Relaxed structures: P-3m1 MgCl2(0001) on R-3 CrCl3(0001)

3 cells of MgCl2(0001) on 1 of CrCl3(0001), with [01-10] along [2-1-10]; the film is strained by −4.9% and −4.9% in the plane and +3.4% along its normal. The learned potential PET-MAD placed the film on the substrate, for up to three pairs of terminations. DFT then relaxed up to 6 Å on each side of the interface, with the rest of the substrate held and the rest of the film rigid, and the same atoms of each slab alone.

The interface (48 Cl, 8 Cr and 12 Mg atoms), relaxed in r2SCAN+rVV10:
68
Lattice="5.9515 0 0 2.9758 5.1542 0 0 0 57.6" pbc="T T F"
Cl 1.925 0.096 6.801
Cl 4.906 1.619 6.801
Cl 2.096 3.439 6.801
Cr 0 0 8.134
Cr 2.976 1.718 8.13
Cl 4.021 0.099 9.463
Cl 1.051 1.622 9.463
Cl 3.855 3.433 9.463
Cl 5.072 1.721 12.535
Cl 7.877 3.532 12.535
Cl 4.906 5.055 12.535
Cr 0 0 13.864
Cr 5.952 3.436 13.869
Cl 6.831 1.715 15.198
Cl 4.021 3.535 15.198
Cl 7.002 5.059 15.198
Cl 2.096 0.003 18.269
Cl 4.901 1.814 18.269
Cl 1.93 3.337 18.269
Cr 2.976 1.718 19.603
Cr 5.952 3.436 19.598
Cl 6.997 1.817 20.932
Cl 4.027 3.34 20.932
Cl 6.831 5.151 20.932
Cl 1.925 0.096 24.004
Cl 4.906 1.619 24.004
Cl 2.096 3.439 24.004
Cr 0 0 25.338
Cr 2.976 1.718 25.333
Cl 4.021 0.099 26.667
Cl 1.051 1.622 26.667
Cl 3.855 3.433 26.667
Cl 5.951 0.036 29.815
Cl 2.978 1.755 29.814
Cl 5.952 3.476 29.805
Mg 6.942 1.762 31.25
Mg 3.965 0.04 31.252
Mg 3.968 3.476 31.251
Cl 1.982 0.043 32.681
Cl 4.961 1.757 32.68
Cl 7.935 3.478 32.682
Cl 3.971 0.069 35.815
Cl 6.947 1.788 35.815
Cl 3.971 3.506 35.815
Mg 1.988 0.07 37.248
Mg 4.963 1.788 37.248
Mg 7.939 3.506 37.248
Cl 5.955 0.07 38.68
Cl 2.979 1.788 38.68
Cl 5.955 3.506 38.68
Cl 3.971 0.069 41.861
Cl 6.947 1.788 41.861
Cl 3.971 3.506 41.861
Mg 1.988 0.07 43.293
Mg 4.963 1.788 43.293
Mg 7.939 3.506 43.293
Cl 5.955 0.07 44.725
Cl 2.979 1.788 44.725
Cl 5.955 3.506 44.725
Cl 3.968 0.068 47.925
Cl 6.944 1.786 47.925
Cl 3.969 3.504 47.925
Mg 1.984 0.07 49.359
Mg 4.96 1.788 49.359
Mg 7.936 3.506 49.359
Cl 5.954 0.069 50.799
Cl 2.978 1.787 50.799
Cl 5.954 3.505 50.799

The strained slab of P-3m1 MgCl2(0001) alone (24 Cl and 12 Mg atoms), relaxed in r2SCAN+rVV10:
36
Lattice="5.9515 0 0 2.9758 5.1542 0 0 0 34.56" pbc="T T F"
Cl 5.951 0.066 6.774
Cl 2.975 1.785 6.774
Cl 5.952 3.502 6.774
Mg 3.966 0.069 8.214
Mg 6.942 1.787 8.214
Mg 3.966 3.505 8.214
Cl 1.983 0.069 9.648
Cl 4.959 1.786 9.646
Cl 7.935 3.504 9.646
Cl 3.971 0.069 12.802
Cl 6.947 1.788 12.802
Cl 3.971 3.506 12.802
Mg 1.988 0.07 14.235
Mg 4.963 1.788 14.235
Mg 7.939 3.506 14.235
Cl 5.955 0.07 15.666
Cl 2.979 1.788 15.666
Cl 5.955 3.506 15.666
Cl 3.971 0.069 18.847
Cl 6.947 1.788 18.847
Cl 3.971 3.506 18.847
Mg 1.988 0.07 20.28
Mg 4.963 1.788 20.28
Mg 7.939 3.506 20.28
Cl 5.955 0.07 21.712
Cl 2.979 1.788 21.712
Cl 5.955 3.506 21.712
Cl 3.968 0.068 24.912
Cl 6.944 1.786 24.912
Cl 3.969 3.504 24.912
Mg 1.984 0.07 26.345
Mg 4.96 1.788 26.345
Mg 7.936 3.506 26.345
Cl 5.954 0.069 27.786
Cl 2.978 1.787 27.786
Cl 5.954 3.505 27.786
